Relaxed point defects in GaSb2Al3As2 (P-4m2)

Each is one defect in a periodic cell, named by the atoms that it adds and removes. Nearby atoms may have rearranged, and its site needn't be the most stable one. Unless it was free, the lattice is the bulk crystal's, which may come from another functional.

Be in place of one Al atom (Al47As32BeGa16Sb32, charge -1), relaxed in r2SCAN+rVV10:
128
Lattice="8.3539 8.3539 -11.7558 8.3539 -8.3539 -11.7558 -8.3539 8.3539 -11.7558" pbc="T T T"
Al 6.273 6.272 -32.103
As 6.271 8.36 -30.74
Al 4.179 4.177 -29.382
Al 8.361 4.183 -29.386
Al 4.186 8.353 -29.391
As 4.174 6.266 -28.028
As 8.356 6.278 -28.044
As 4.176 10.443 -28.033
Al 6.269 6.261 -26.672
Sb 2.088 4.17 -25.051
Sb 6.251 4.173 -25.066
Sb 10.443 4.179 -25.079
Sb 2.088 8.353 -25.076
Sb 6.261 8.354 -25.077
Sb 2.087 12.533 -25.076
Ga 12.534 0.005 -23.516
Ga 0 0.063 -23.464
Ga 4.175 0.063 -23.465
Ga 0 4.112 -23.464
Ga 4.175 4.113 -23.464
Ga 8.35 4.171 -23.517
Ga 12.534 4.171 -23.516
Ga 0.001 8.341 -23.502
Ga 4.173 8.342 -23.503
Ga 8.353 8.349 -23.514
Ga 0.001 12.542 -23.502
Sb 8.341 2.088 -21.942
Sb 12.544 2.088 -21.941
Sb 0.007 6.25 -21.944
Sb 4.17 6.25 -21.944
Sb 8.351 6.261 -21.944
Sb 0.003 10.442 -21.944
Sb 4.173 10.442 -21.945
Sb 0.006 14.633 -21.944
Sb 0.14 2.087 -21.828
Sb 4.036 2.088 -21.827
Al -2.042 2.088 -20.372
Al 6.218 2.089 -20.373
Al 10.442 2.089 -20.353
Al 6.256 -2.081 -20.348
Al 10.441 -2.087 -20.348
Al 2.088 -2.026 -20.324
Be 2.088 2.09 -20.33
Al 2.088 6.204 -20.324
Al -2.08 6.259 -20.347
Al 6.256 6.259 -20.348
Al 10.442 6.264 -20.348
Al -2.086 10.442 -20.345
Al 2.088 10.443 -20.34
Al 6.261 10.443 -20.346
As 2.088 0.122 -19.069
As 2.089 4.057 -19.067
As 6.259 0.006 -18.985
As 10.442 0.001 -18.981
As -2.082 4.171 -18.984
As 6.26 4.172 -18.985
As 10.442 4.176 -18.981
As 2.088 8.336 -18.992
As -2.087 8.352 -18.982
As 6.264 8.353 -18.983
As -2.088 12.533 -18.983
As 2.088 12.55 -18.993
Al 0.043 0.015 -17.67
Al 4.133 0.015 -17.671
Al 0.044 4.164 -17.67
Al 4.134 4.164 -17.67
Al 4.17 -4.171 -17.631
Al 8.351 -4.177 -17.627
Al 8.344 -0.001 -17.635
Al -4.168 4.178 -17.635
Al 8.345 4.179 -17.635
Al 0.007 8.349 -17.63
Al 4.17 8.35 -17.631
Al -4.175 8.355 -17.626
As 4.174 -2.075 -16.288
As 8.355 -2.088 -16.272
As -0.002 2.089 -16.283
As 4.178 2.089 -16.284
As 8.352 2.089 -16.278
As -4.18 6.265 -16.272
As 0.002 6.254 -16.287
As 4.174 6.254 -16.288
As 8.356 6.266 -16.272
As -4.178 10.443 -16.27
As 0.001 10.443 -16.279
As 4.175 10.443 -16.28
Al 2.088 -2.089 -14.927
Al 6.26 -2.093 -14.917
Al 10.441 -2.104 -14.903
Al -2.083 2.089 -14.922
Al 2.088 2.089 -14.932
Al 6.258 2.089 -14.922
Al 10.441 2.089 -14.917
Al -2.085 6.271 -14.916
Al 2.088 6.267 -14.926
Al 6.261 6.271 -14.916
Al -2.084 10.443 -14.912
Al 2.088 10.443 -14.919
Al 6.26 10.443 -14.912
Sb 6.279 -4.181 -13.31
Sb 2.088 0.002 -13.326
Sb 6.269 0 -13.321
Sb -2.093 4.179 -13.321
Sb 2.088 4.177 -13.326
Sb 6.269 4.178 -13.321
Sb -6.266 8.363 -13.295
Sb -2.102 8.359 -13.31
Sb 2.088 8.353 -13.323
Sb 6.278 8.359 -13.31
Ga 4.176 -0.005 -11.758
Ga -0.001 4.181 -11.758
Ga 4.176 4.18 -11.758
Ga -0.004 8.359 -11.761
Ga -4.181 4.188 -11.747
Sb 4.179 -2.093 -10.187
Sb -0.001 2.088 -10.189
Sb 4.178 2.088 -10.189
Sb -4.184 6.28 -10.189
Sb -0.003 6.269 -10.188
Sb 4.179 6.268 -10.188
Al 2.088 2.089 -8.591
As 2.088 -0.001 -7.225
As -2.09 4.179 -7.227
As 2.088 4.178 -7.225
Al -0.003 0.001 -5.871
As -0.001 2.089 -4.515
Al 2.088 -2.072 -3.147
Al 2.088 2.089 -3.144
